Relaxed structures from a DFT study of the ligand transfer O* + PCl3 → O-PCl2* + Cl*, which hands Cl to a top Ga atom (originally bonded to 3 O) on bare β-Ga2O3(010)

They can include metastable forms and reference structures, such as a clean host or a free molecule. Learned potentials proposed many of the starting structures, and made any amorphous part.

A slab (Cl3Ga48O72P), relaxed in r2SCAN+rVV10 with the first 40 atoms held:
124
Lattice="11.595 0 0 -2.9132 11.8541 0 0 0 25" pbc="T T F"
O 1.456 0.069 6.014
O 7.253 0.069 6.014
O 1.499 3.641 6.036
O 7.296 3.641 6.036
O 4.134 3.983 6
O 9.931 3.983 6
O -1.263 7.878 6.001
O 4.535 7.878 6.001
O 1.372 8.219 6.035
O 7.17 8.219 6.035
O 1.416 11.791 6.014
O 7.213 11.791 6.014
Ga 1.415 1.8 6.404
Ga 7.213 1.8 6.404
Ga -0.049 4.481 6.366
Ga 5.748 4.481 6.366
Ga 2.92 7.38 6.366
Ga 8.718 7.38 6.366
Ga 1.456 10.06 6.404
Ga 7.253 10.06 6.404
Ga 4.34 0.983 7.488
Ga 10.137 0.983 7.488
Ga 3.006 4.064 7.471
Ga 8.803 4.064 7.471
Ga -0.135 7.796 7.471
Ga 5.663 7.796 7.471
Ga -1.469 10.877 7.488
Ga 4.329 10.877 7.488
O 0.099 5.854 7.574
O 5.896 5.854 7.574
O 2.772 6.006 7.574
O 8.57 6.006 7.574
O 0.068 2.008 7.723
O 5.866 2.008 7.723
O 2.818 2.07 7.684
O 8.616 2.07 7.684
O 0.053 9.79 7.684
O 5.85 9.79 7.684
O 2.803 9.852 7.723
O 8.6 9.852 7.723
O 4.297 0.013 9.106
O 10.088 0.002 9.089
O 1.553 3.88 9.125
O 7.364 3.884 9.119
O 4.179 4.078 9.05
O 9.986 4.078 9.062
O -1.33 7.788 9.052
O 4.478 7.798 9.056
O 1.301 7.985 9.133
O 7.102 7.985 9.126
O 4.376 11.84 9.107
O -1.414 11.85 9.088
Ga 1.326 1.907 9.249
Ga 7.137 1.901 9.24
Ga 0.008 4.926 9.201
Ga 5.803 4.913 9.192
Ga 2.861 6.947 9.191
Ga 8.645 6.931 9.195
Ga 1.552 9.963 9.229
Ga 7.338 9.953 9.241
Ga 2.993 4.029 10.543
Ga -0.16 7.821 10.531
Ga 5.655 7.835 10.55
Ga 4.318 1.042 10.629
Ga 10.115 1.011 10.603
Ga 8.804 4.02 10.555
Ga -1.451 10.849 10.598
Ga 4.351 10.848 10.639
O 0.145 1.845 10.744
O 5.939 1.884 10.711
O 2.76 2.058 10.655
O 8.572 2.062 10.653
O 0.037 5.931 10.725
O 2.804 5.936 10.694
O 5.85 5.936 10.693
O 8.652 5.934 10.714
O 0.105 9.784 10.668
O 5.901 9.807 10.684
O 2.745 9.965 10.735
O 8.528 9.997 10.733
O 4.256 3.973 12.017
O 1.514 3.853 12.121
O 7.306 3.88 12.103
O 10.061 3.914 12.095
O -1.371 7.944 12.082
O 4.399 7.903 12.075
O 7.169 7.996 12.109
O 4.241 0.025 12.185
O 9.994 0.077 12.23
O 1.431 8.023 12.196
Ga 1.51 9.983 12.219
O -1.351 11.772 12.216
O 4.393 11.823 12.241
Ga 1.337 1.864 12.342
Ga 7.018 1.92 12.33
Ga 0.001 4.935 12.331
Ga 5.779 4.962 12.3
Ga 2.903 6.842 12.324
Ga 8.688 6.913 12.314
Ga 7.35 9.984 12.316
Ga 10.147 1.497 13.401
Ga 2.97 4.05 13.385
Ga 8.696 4.139 13.399
Ga -0.023 7.729 13.392
Ga 5.751 7.725 13.375
Ga -1.516 10.422 13.431
Ga 4.45 10.659 13.632
Ga 4.319 1.155 13.679
O 5.845 2.037 13.722
O 2.834 2.216 13.696
O 0.061 9.601 13.733
O 5.846 9.556 13.737
O 0.177 1.929 13.792
O 8.586 2.302 13.773
O 2.886 5.788 13.79
O 8.687 5.87 13.787
O 0.01 6.005 13.791
O 5.815 6 13.78
O 8.478 9.89 13.792
O 2.69 10.123 13.875
P 1.992 11.098 15.18
Cl 4.086 11.636 15.699
Cl 1.658 9.452 16.326
Cl 4.248 0.598 16.842

A slab (Cl3Ga48O72P), relaxed in r2SCAN+rVV10 with the first 40 atoms held:
124
Lattice="11.595 0 0 -2.9132 11.8541 0 0 0 25" pbc="T T F"
O 1.456 0.069 6.014
O 7.253 0.069 6.014
O 1.499 3.641 6.036
O 7.296 3.641 6.036
O 4.134 3.983 6
O 9.931 3.983 6
O -1.263 7.878 6.001
O 4.535 7.878 6.001
O 1.372 8.219 6.035
O 7.17 8.219 6.035
O 1.416 11.791 6.014
O 7.213 11.791 6.014
Ga 1.415 1.8 6.404
Ga 7.213 1.8 6.404
Ga -0.049 4.481 6.366
Ga 5.748 4.481 6.366
Ga 2.92 7.38 6.366
Ga 8.718 7.38 6.366
Ga 1.456 10.06 6.404
Ga 7.253 10.06 6.404
Ga 4.34 0.983 7.488
Ga 10.137 0.983 7.488
Ga 3.006 4.064 7.471
Ga 8.803 4.064 7.471
Ga -0.135 7.796 7.471
Ga 5.663 7.796 7.471
Ga -1.469 10.877 7.488
Ga 4.329 10.877 7.488
O 0.099 5.854 7.574
O 5.896 5.854 7.574
O 2.772 6.006 7.574
O 8.57 6.006 7.574
O 0.068 2.008 7.723
O 5.866 2.008 7.723
O 2.818 2.07 7.684
O 8.616 2.07 7.684
O 0.053 9.79 7.684
O 5.85 9.79 7.684
O 2.803 9.852 7.723
O 8.6 9.852 7.723
O 7.283 0.008 9.079
O 10.082 0.001 9.085
O 1.558 3.888 9.121
O 7.362 3.902 9.113
O 4.169 4.09 9.066
O 9.987 4.083 9.062
O -1.307 7.776 9.062
O 4.517 7.767 9.123
O 1.317 7.967 9.13
O -1.421 11.842 9.093
O 1.391 11.846 9.084
Ga 1.332 1.901 9.24
Ga 7.13 1.924 9.232
Ga 0.01 4.931 9.199
Ga 5.796 4.921 9.178
Ga 2.884 6.939 9.206
Ga 8.662 6.939 9.196
O 7.112 7.972 9.157
Ga 7.334 9.938 9.245
Ga 1.551 9.938 9.25
Ga 4.32 1.04 10.569
Ga 10.12 1.053 10.567
O 2.756 2.047 10.637
O 8.567 2.092 10.635
Ga 2.956 4.029 10.557
Ga 8.819 4.047 10.558
Ga -0.129 7.816 10.553
Ga -1.45 10.821 10.599
Ga 4.35 10.825 10.568
O 0.144 1.892 10.72
O 5.913 1.939 10.694
O 0.056 5.915 10.73
O 2.859 5.948 10.734
O 5.854 5.908 10.719
O 8.635 5.946 10.721
Ga 5.688 7.825 10.669
O 0.111 9.777 10.668
O 5.894 9.786 10.663
O 2.761 9.925 10.736
O 8.513 9.986 10.74
O 4.218 3.873 12.034
O 4.233 0.038 12.144
O 7.325 0.016 12.105
O 1.526 3.839 12.137
O 7.312 3.851 12.106
O 10.043 3.941 12.11
O -1.38 7.933 12.077
O 10.035 0.149 12.179
Ga 5.755 4.826 12.183
O 1.407 7.988 12.169
O 7.123 7.974 12.221
O -1.358 11.763 12.206
Ga 1.314 1.842 12.321
Ga 7.107 1.894 12.274
Ga 0.01 4.927 12.339
Ga 8.68 6.929 12.327
O 4.536 7.765 12.316
Ga 1.565 9.969 12.322
Ga 7.329 10.083 12.317
Ga 2.914 6.876 12.365
Ga 4.366 1.333 13.419
Ga 10.166 1.489 13.415
Ga 8.689 4.133 13.438
Ga -0.036 7.721 13.404
Ga -1.501 10.398 13.429
Ga 4.25 10.64 13.436
Ga 2.957 4.02 13.46
O 5.83 9.873 13.561
O 5.971 1.889 13.748
O 2.809 2.159 13.709
Ga 5.869 7.957 13.673
O 0.186 1.966 13.791
O 8.604 2.29 13.758
O 2.795 5.78 13.789
O 8.517 5.864 13.774
O -0.079 5.992 13.799
O 0.049 9.562 13.761
O 8.472 9.935 13.773
O 2.67 10.056 13.818
O 5.625 5.663 13.876
P 5 4.716 15
Cl 6.517 7.899 15.706
Cl 6.713 4.03 15.935
Cl 4.201 5.803 16.505

A slab (Cl3Ga48O72P), relaxed in r2SCAN+rVV10 with the first 40 atoms held:
124
Lattice="11.595 0 0 -2.9132 11.8541 0 0 0 25" pbc="T T F"
O 1.456 0.069 6.014
O 7.253 0.069 6.014
O 1.499 3.641 6.036
O 7.296 3.641 6.036
O 4.134 3.983 6
O 9.931 3.983 6
O -1.263 7.878 6.001
O 4.535 7.878 6.001
O 1.372 8.219 6.035
O 7.17 8.219 6.035
O 1.416 11.791 6.014
O 7.213 11.791 6.014
Ga 1.415 1.8 6.404
Ga 7.213 1.8 6.404
Ga -0.049 4.481 6.366
Ga 5.748 4.481 6.366
Ga 2.92 7.38 6.366
Ga 8.718 7.38 6.366
Ga 1.456 10.06 6.404
Ga 7.253 10.06 6.404
Ga 4.34 0.983 7.488
Ga 10.137 0.983 7.488
Ga 3.006 4.064 7.471
Ga 8.803 4.064 7.471
Ga -0.135 7.796 7.471
Ga 5.663 7.796 7.471
Ga -1.469 10.877 7.488
Ga 4.329 10.877 7.488
O 0.099 5.854 7.574
O 5.896 5.854 7.574
O 2.772 6.006 7.574
O 8.57 6.006 7.574
O 0.068 2.008 7.723
O 5.866 2.008 7.723
O 2.818 2.07 7.684
O 8.616 2.07 7.684
O 0.053 9.79 7.684
O 5.85 9.79 7.684
O 2.803 9.852 7.723
O 8.6 9.852 7.723
O 1.495 0.004 9.087
O 4.29 0.002 9.086
O 10.088 0.016 9.102
O 1.56 3.877 9.129
O 7.364 3.879 9.125
O 4.185 4.068 9.06
O 9.987 4.076 9.056
O -1.314 7.788 9.06
O 4.484 7.787 9.055
O 1.313 7.979 9.129
O 7.109 7.983 9.124
O 4.374 11.848 9.098
Ga 1.322 1.909 9.244
Ga 7.127 1.902 9.241
Ga 0.011 4.926 9.196
Ga 5.806 4.914 9.192
Ga 2.866 6.937 9.195
Ga 8.661 6.942 9.195
Ga 1.544 9.95 9.246
Ga 7.341 9.96 9.247
Ga 8.806 4.034 10.544
Ga 5.67 7.83 10.543
Ga 4.323 1.009 10.595
Ga 10.115 1.016 10.628
Ga 3.006 4.018 10.553
Ga -0.133 7.843 10.551
Ga -1.449 10.849 10.597
Ga 4.352 10.832 10.616
O 0.143 1.86 10.739
O 5.93 1.884 10.726
O 2.77 2.053 10.675
O 8.563 2.065 10.673
O 0.041 5.936 10.709
O 2.832 5.921 10.704
O 5.843 5.922 10.702
O 8.633 5.939 10.712
O 0.1 9.803 10.664
O 5.907 9.802 10.667
O 2.728 9.997 10.737
O 8.527 10 10.74
O 4.409 7.907 12.04
O 1.514 3.862 12.113
O 4.271 3.921 12.088
O 7.3 3.869 12.129
O 10.059 3.941 12.058
O -1.387 7.942 12.087
O 1.376 8.002 12.12
O 7.161 7.999 12.12
O 4.234 0.077 12.216
O 10.031 0.073 12.244
O -1.354 11.778 12.222
O 4.45 11.821 12.194
Ga 1.308 1.869 12.324
Ga 7.124 1.89 12.298
Ga -0.007 4.951 12.306
Ga 5.787 4.972 12.316
Ga 2.887 6.902 12.302
Ga 8.679 6.912 12.32
Ga 1.599 9.988 12.342
Ga 7.344 9.985 12.332
Ga 4.378 1.468 13.401
Ga 2.912 4.136 13.392
Ga 8.729 4.128 13.382
Ga -0.027 7.723 13.391
Ga 5.724 7.757 13.375
Ga -1.487 10.378 13.4
Ga 10.182 1.381 13.524
Ga 4.317 10.606 13.559
O 5.825 9.589 13.734
O 6.013 1.884 13.802
O 0.197 1.969 13.795
O 2.841 2.301 13.78
O 8.638 2.295 13.767
O 2.872 5.865 13.786
O 8.675 5.856 13.789
O 0.005 5.993 13.784
O 5.793 6.026 13.786
O 0.062 9.559 13.776
O 2.725 9.931 13.801
O 8.489 9.912 13.799
P 4.927 11.763 15.766
Cl 9.893 0.179 15.85
Cl 7.113 1.492 16.743
Cl 4.679 10.255 17.081

A slab (Cl3Ga48O72P), relaxed in r2SCAN+rVV10 with the first 40 atoms held:
124
Lattice="11.595 0 0 -2.9132 11.8541 0 0 0 25" pbc="T T F"
O 1.456 0.069 6.014
O 7.253 0.069 6.014
O 1.499 3.641 6.036
O 7.296 3.641 6.036
O 4.134 3.983 6
O 9.931 3.983 6
O -1.263 7.878 6.001
O 4.535 7.878 6.001
O 1.372 8.219 6.035
O 7.17 8.219 6.035
O 1.416 11.791 6.014
O 7.213 11.791 6.014
Ga 1.415 1.8 6.404
Ga 7.213 1.8 6.404
Ga -0.049 4.481 6.366
Ga 5.748 4.481 6.366
Ga 2.92 7.38 6.366
Ga 8.718 7.38 6.366
Ga 1.456 10.06 6.404
Ga 7.253 10.06 6.404
Ga 4.34 0.983 7.488
Ga 10.137 0.983 7.488
Ga 3.006 4.064 7.471
Ga 8.803 4.064 7.471
Ga -0.135 7.796 7.471
Ga 5.663 7.796 7.471
Ga -1.469 10.877 7.488
Ga 4.329 10.877 7.488
O 0.099 5.854 7.574
O 5.896 5.854 7.574
O 2.772 6.006 7.574
O 8.57 6.006 7.574
O 0.068 2.008 7.723
O 5.866 2.008 7.723
O 2.818 2.07 7.684
O 8.616 2.07 7.684
O 0.053 9.79 7.684
O 5.85 9.79 7.684
O 2.803 9.852 7.723
O 8.6 9.852 7.723
O 4.183 4.076 9.044
O 9.988 4.076 9.046
O -1.351 7.807 9.023
O 4.46 7.798 9.043
O 4.294 0.015 9.117
O 10.096 0.025 9.117
O 1.55 3.87 9.135
O 7.363 3.873 9.11
O 1.298 7.996 9.141
O 7.087 7.995 9.106
O 4.366 11.817 9.134
O -1.41 11.851 9.088
Ga 0.007 4.918 9.196
Ga 5.808 4.906 9.185
Ga 2.853 6.936 9.194
Ga 8.624 6.947 9.179
Ga 1.562 9.971 9.205
Ga 7.32 9.976 9.243
Ga 1.324 1.902 9.263
Ga 7.141 1.88 9.251
Ga 3.008 4.003 10.537
Ga 8.797 4.027 10.531
Ga -0.198 7.825 10.487
Ga 5.651 7.838 10.525
O 2.783 2.052 10.647
Ga -1.485 10.882 10.612
Ga 4.33 1.03 10.653
Ga 10.103 1.006 10.676
O 5.951 1.862 10.743
O 8.568 2.058 10.652
O 2.8 5.915 10.693
O 5.842 5.938 10.676
O 8.654 5.95 10.686
O 0.067 5.961 10.695
O 0.08 9.797 10.659
O 5.895 9.797 10.666
O 2.724 9.99 10.738
O 8.53 9.983 10.731
Ga 4.355 10.844 10.703
O 0.153 1.812 10.77
O 4.252 3.968 12.032
O 10.071 3.994 12.012
O 4.415 7.884 12.038
O 1.481 3.843 12.133
O 7.303 3.908 12.066
O -1.341 7.936 12.061
O 7.191 7.976 12.085
Ga 1.409 9.99 12.115
O 1.492 8.062 12.238
O -1.317 11.792 12.235
O 4.284 0.014 12.267
O 9.989 0.012 12.266
Ga 0 4.968 12.299
Ga 5.782 4.966 12.284
Ga 2.928 6.844 12.305
Ga 8.707 6.907 12.296
Ga 7.383 9.941 12.334
O 4.372 11.809 12.313
Ga 1.227 1.877 12.411
Ga 7.069 1.939 12.352
Ga 8.742 4.151 13.338
Ga 5.757 7.71 13.343
Ga 2.936 4.085 13.372
Ga 0.001 7.726 13.365
Ga -1.458 10.462 13.471
O 8.604 2.345 13.631
Ga 10.051 1.228 13.69
Ga 4.322 1.264 13.659
O 2.799 2.263 13.713
O 5.881 9.511 13.679
O 0.136 9.605 13.711
O 5.909 1.983 13.784
O 2.879 5.818 13.789
O 8.707 5.874 13.772
O 0.031 6.01 13.782
O 5.805 5.993 13.772
O 8.559 9.844 13.792
Ga 4.738 10.89 13.838
O 0.087 1.847 13.854
O 3.02 10.214 14.314
Cl 8.891 0.076 15.415
P 2.161 9.947 15.584
Cl 3.863 0.041 15.671
Cl 3.436 10.39 17.137

A slab (Cl3Ga48O72P), relaxed in r2SCAN+rVV10 with the first 40 atoms held:
124
Lattice="11.595 0 0 -2.9132 11.8541 0 0 0 25" pbc="T T F"
O 1.456 0.069 6.014
O 7.253 0.069 6.014
O 1.499 3.641 6.036
O 7.296 3.641 6.036
O 4.134 3.983 6
O 9.931 3.983 6
O -1.263 7.878 6.001
O 4.535 7.878 6.001
O 1.372 8.219 6.035
O 7.17 8.219 6.035
O 1.416 11.791 6.014
O 7.213 11.791 6.014
Ga 1.415 1.8 6.404
Ga 7.213 1.8 6.404
Ga -0.049 4.481 6.366
Ga 5.748 4.481 6.366
Ga 2.92 7.38 6.366
Ga 8.718 7.38 6.366
Ga 1.456 10.06 6.404
Ga 7.253 10.06 6.404
Ga 4.34 0.983 7.488
Ga 10.137 0.983 7.488
Ga 3.006 4.064 7.471
Ga 8.803 4.064 7.471
Ga -0.135 7.796 7.471
Ga 5.663 7.796 7.471
Ga -1.469 10.877 7.488
Ga 4.329 10.877 7.488
O 0.099 5.854 7.574
O 5.896 5.854 7.574
O 2.772 6.006 7.574
O 8.57 6.006 7.574
O 0.068 2.008 7.723
O 5.866 2.008 7.723
O 2.818 2.07 7.684
O 8.616 2.07 7.684
O 0.053 9.79 7.684
O 5.85 9.79 7.684
O 2.803 9.852 7.723
O 8.6 9.852 7.723
O 4.186 4.073 9.046
O 9.987 4.077 9.05
O -1.328 7.807 9.043
O 1.497 0.003 9.089
O 10.091 0.026 9.118
O 1.546 3.872 9.141
O 7.366 3.877 9.107
O 4.468 7.785 9.051
O 1.312 7.991 9.149
O 7.093 7.986 9.107
O 4.363 11.828 9.124
O 1.379 11.851 9.09
Ga 7.137 1.889 9.245
Ga 0.005 4.926 9.2
Ga 5.812 4.907 9.184
Ga 2.861 6.924 9.198
Ga 8.644 6.954 9.181
Ga 1.56 9.955 9.219
Ga 7.322 9.973 9.242
Ga 1.312 1.906 9.268
Ga 3.014 3.987 10.536
Ga 8.793 4.039 10.532
Ga -0.169 7.844 10.526
Ga 5.664 7.824 10.537
Ga 4.326 1.029 10.588
O 2.786 2.061 10.629
O 5.893 9.791 10.647
Ga -1.476 10.879 10.61
Ga 10.089 1.004 10.678
O 5.935 1.885 10.729
O 8.554 2.062 10.661
O 2.8 5.89 10.698
O 5.811 5.913 10.691
O 0.063 5.963 10.702
O 8.644 5.954 10.688
O 0.095 9.819 10.676
O 2.722 10.007 10.749
O 8.53 9.985 10.731
Ga 4.359 10.839 10.676
O 0.13 1.828 10.773
O 10.053 3.998 12.018
O 4.397 7.877 12.031
O 4.224 3.908 12.095
O 7.288 3.907 12.071
O -1.352 7.944 12.083
O 7.166 7.956 12.076
O 4.253 0.077 12.232
O 1.426 3.822 12.172
O 1.438 8.057 12.183
Ga 1.471 10.025 12.187
O -1.348 11.817 12.229
O 9.976 0.011 12.261
Ga 7.106 1.932 12.325
Ga -0.033 4.994 12.308
Ga 5.758 4.951 12.301
Ga 2.895 6.863 12.285
Ga 8.697 6.912 12.301
Ga 7.363 9.935 12.322
O 4.363 11.819 12.271
Ga 1.129 1.871 12.444
Ga 8.726 4.152 13.345
Ga 4.32 1.505 13.407
Ga 2.856 4.117 13.397
Ga 5.723 7.712 13.361
Ga -0.002 7.757 13.395
Ga -1.491 10.467 13.443
O 8.593 2.344 13.633
O 5.881 9.53 13.601
Ga 9.988 1.172 13.726
O 0.114 9.654 13.706
O 5.94 1.972 13.784
O 2.75 2.279 13.787
O 2.846 5.851 13.78
O 8.688 5.873 13.776
O 0.014 6.031 13.791
O 5.776 5.988 13.777
O 8.534 9.846 13.785
Ga 4.633 10.816 13.765
O 0.03 1.789 13.908
O 2.91 9.998 13.935
P 2.361 9.118 15.167
Cl 8.669 0.038 15.4
Cl 4.155 8.427 15.984
Cl 1.919 10.614 16.528

A slab (Cl3Ga48O72P), relaxed in r2SCAN+rVV10 with the first 40 atoms held:
124
Lattice="11.595 0 0 -2.9132 11.8541 0 0 0 25" pbc="T T F"
O 1.456 0.069 6.014
O 7.253 0.069 6.014
O 1.499 3.641 6.036
O 7.296 3.641 6.036
O 4.134 3.983 6
O 9.931 3.983 6
O -1.263 7.878 6.001
O 4.535 7.878 6.001
O 1.372 8.219 6.035
O 7.17 8.219 6.035
O 1.416 11.791 6.014
O 7.213 11.791 6.014
Ga 1.415 1.8 6.404
Ga 7.213 1.8 6.404
Ga -0.049 4.481 6.366
Ga 5.748 4.481 6.366
Ga 2.92 7.38 6.366
Ga 8.718 7.38 6.366
Ga 1.456 10.06 6.404
Ga 7.253 10.06 6.404
Ga 4.34 0.983 7.488
Ga 10.137 0.983 7.488
Ga 3.006 4.064 7.471
Ga 8.803 4.064 7.471
Ga -0.135 7.796 7.471
Ga 5.663 7.796 7.471
Ga -1.469 10.877 7.488
Ga 4.329 10.877 7.488
O 0.099 5.854 7.574
O 5.896 5.854 7.574
O 2.772 6.006 7.574
O 8.57 6.006 7.574
O 0.068 2.008 7.723
O 5.866 2.008 7.723
O 2.818 2.07 7.684
O 8.616 2.07 7.684
O 0.053 9.79 7.684
O 5.85 9.79 7.684
O 2.803 9.852 7.723
O 8.6 9.852 7.723
O 4.183 4.076 9.044
O 9.988 4.076 9.046
O -1.351 7.807 9.023
O 4.46 7.798 9.043
O 4.294 0.015 9.117
O 10.096 0.025 9.117
O 1.55 3.87 9.135
O 7.363 3.873 9.11
O 1.298 7.996 9.141
O 7.087 7.995 9.106
O 4.366 11.817 9.134
O -1.41 11.851 9.088
Ga 0.007 4.918 9.196
Ga 5.808 4.906 9.185
Ga 2.853 6.936 9.194
Ga 8.624 6.947 9.179
Ga 1.562 9.971 9.204
Ga 7.32 9.976 9.243
Ga 1.324 1.902 9.263
Ga 7.141 1.88 9.252
Ga 3.008 4.003 10.537
Ga 8.797 4.027 10.531
Ga -0.198 7.825 10.487
Ga 5.651 7.838 10.525
O 2.783 2.052 10.647
Ga -1.485 10.882 10.612
Ga 4.33 1.03 10.653
Ga 10.103 1.006 10.676
O 5.951 1.862 10.743
O 8.569 2.058 10.652
O 2.8 5.915 10.693
O 5.842 5.938 10.676
O 8.654 5.95 10.686
O 0.067 5.96 10.695
O 0.08 9.797 10.659
O 5.895 9.797 10.666
O 2.724 9.99 10.738
O 8.53 9.983 10.731
Ga 4.355 10.844 10.703
O 0.153 1.812 10.77
O 4.252 3.968 12.032
O 10.071 3.993 12.012
O 4.415 7.884 12.038
O 1.481 3.843 12.133
O 7.303 3.908 12.067
O -1.342 7.936 12.061
O 7.191 7.976 12.085
Ga 1.408 9.99 12.115
O 1.492 8.062 12.238
O -1.317 11.792 12.235
O 4.284 0.014 12.267
O 9.989 0.012 12.266
Ga 0 4.968 12.299
Ga 5.782 4.966 12.284
Ga 2.928 6.844 12.305
Ga 8.707 6.907 12.296
Ga 7.383 9.941 12.334
O 4.372 11.809 12.313
Ga 1.226 1.878 12.411
Ga 7.069 1.939 12.353
Ga 8.742 4.151 13.338
Ga 5.757 7.71 13.343
Ga 2.936 4.085 13.372
Ga 0.001 7.725 13.365
Ga -1.458 10.462 13.47
O 8.604 2.345 13.631
Ga 10.051 1.228 13.69
Ga 4.321 1.263 13.659
O 2.798 2.263 13.713
O 5.881 9.511 13.679
O 0.136 9.605 13.711
O 5.908 1.984 13.784
O 2.879 5.818 13.788
O 8.707 5.873 13.772
O 0.031 6.01 13.782
O 5.806 5.993 13.772
O 8.559 9.844 13.793
Ga 4.738 10.89 13.838
O 0.087 1.847 13.854
O 3.021 10.214 14.316
Cl 8.891 0.076 15.415
P 2.161 9.947 15.585
Cl 3.862 0.041 15.671
Cl 3.436 10.39 17.138

A slab (Cl3Ga48O72P), relaxed in r2SCAN+rVV10 with the first 40 atoms held:
124
Lattice="11.595 0 0 -2.9132 11.8541 0 0 0 25" pbc="T T F"
O 1.456 0.069 6.014
O 7.253 0.069 6.014
O 1.499 3.641 6.036
O 7.296 3.641 6.036
O 4.134 3.983 6
O 9.931 3.983 6
O -1.263 7.878 6.001
O 4.535 7.878 6.001
O 1.372 8.219 6.035
O 7.17 8.219 6.035
O 1.416 11.791 6.014
O 7.213 11.791 6.014
Ga 1.415 1.8 6.404
Ga 7.213 1.8 6.404
Ga -0.049 4.481 6.366
Ga 5.748 4.481 6.366
Ga 2.92 7.38 6.366
Ga 8.718 7.38 6.366
Ga 1.456 10.06 6.404
Ga 7.253 10.06 6.404
Ga 4.34 0.983 7.488
Ga 10.137 0.983 7.488
Ga 3.006 4.064 7.471
Ga 8.803 4.064 7.471
Ga -0.135 7.796 7.471
Ga 5.663 7.796 7.471
Ga -1.469 10.877 7.488
Ga 4.329 10.877 7.488
O 0.099 5.854 7.574
O 5.896 5.854 7.574
O 2.772 6.006 7.574
O 8.57 6.006 7.574
O 0.068 2.008 7.723
O 5.866 2.008 7.723
O 2.818 2.07 7.684
O 8.616 2.07 7.684
O 0.053 9.79 7.684
O 5.85 9.79 7.684
O 2.803 9.852 7.723
O 8.6 9.852 7.723
O 4.182 4.072 9.044
O 9.988 4.077 9.049
O -1.354 7.805 9.021
O 4.46 7.8 9.044
O 1.503 0.001 9.081
O 4.292 0.016 9.116
O 10.096 0.025 9.115
O 1.551 3.871 9.134
O 7.367 3.874 9.108
O 1.294 7.995 9.14
O 7.082 7.996 9.108
O 4.369 11.809 9.146
Ga 7.149 1.876 9.246
Ga 0.007 4.919 9.198
Ga 5.808 4.903 9.185
Ga 2.852 6.939 9.194
Ga 8.618 6.948 9.18
Ga 1.563 9.971 9.198
Ga 7.311 9.976 9.24
Ga 1.326 1.905 9.257
Ga 3.006 4.008 10.539
Ga 8.799 4.036 10.536
Ga -0.207 7.816 10.487
Ga 5.647 7.834 10.531
O 0.065 9.791 10.639
Ga -1.499 10.881 10.597
Ga 4.336 1.037 10.651
Ga 10.108 1.009 10.672
O 5.961 1.858 10.733
O 2.781 2.048 10.655
O 8.571 2.058 10.657
O 2.797 5.918 10.69
O 5.848 5.935 10.676
O 0.069 5.957 10.701
O 8.665 5.962 10.693
O 5.891 9.801 10.68
O 2.719 9.991 10.738
O 8.521 9.977 10.726
Ga 4.349 10.851 10.734
O 0.159 1.812 10.762
O 4.259 3.97 12.017
O 10.082 3.992 12.016
O 4.41 7.875 12.04
O 1.504 3.84 12.13
O 7.326 3.921 12.054
O -1.335 7.948 12.075
O 7.18 7.976 12.094
Ga 1.367 9.99 12.082
O 1.503 8.065 12.242
O -1.319 11.775 12.224
O 4.297 0.01 12.251
O 9.993 0.022 12.265
Ga 7.086 1.949 12.335
Ga 0.017 4.96 12.309
Ga 5.791 4.96 12.286
Ga 2.928 6.829 12.311
Ga 8.707 6.917 12.307
Ga 7.358 9.942 12.323
Ga 1.26 1.87 12.388
O 4.365 11.807 12.361
Ga 8.752 4.151 13.342
Ga 2.964 4.058 13.376
Ga 0.023 7.736 13.375
Ga 5.744 7.711 13.352
Ga -1.472 10.417 13.431
O 8.612 2.341 13.641
Ga 4.345 1.228 13.681
Ga 10.09 1.256 13.677
O 5.885 2.088 13.719
O 2.823 2.233 13.725
O 5.845 9.517 13.683
O 0.151 9.631 13.697
O 0.118 1.888 13.825
O 2.888 5.793 13.787
O 8.716 5.874 13.777
O 0.042 6.017 13.782
O 5.813 5.991 13.772
O 8.54 9.828 13.776
Ga 4.808 10.962 13.922
O 3.206 10.652 14.854
Cl 9.116 0.068 15.44
P 2.142 11.589 15.473
Cl 1 10.385 16.639
Cl 5.955 0.896 16.858
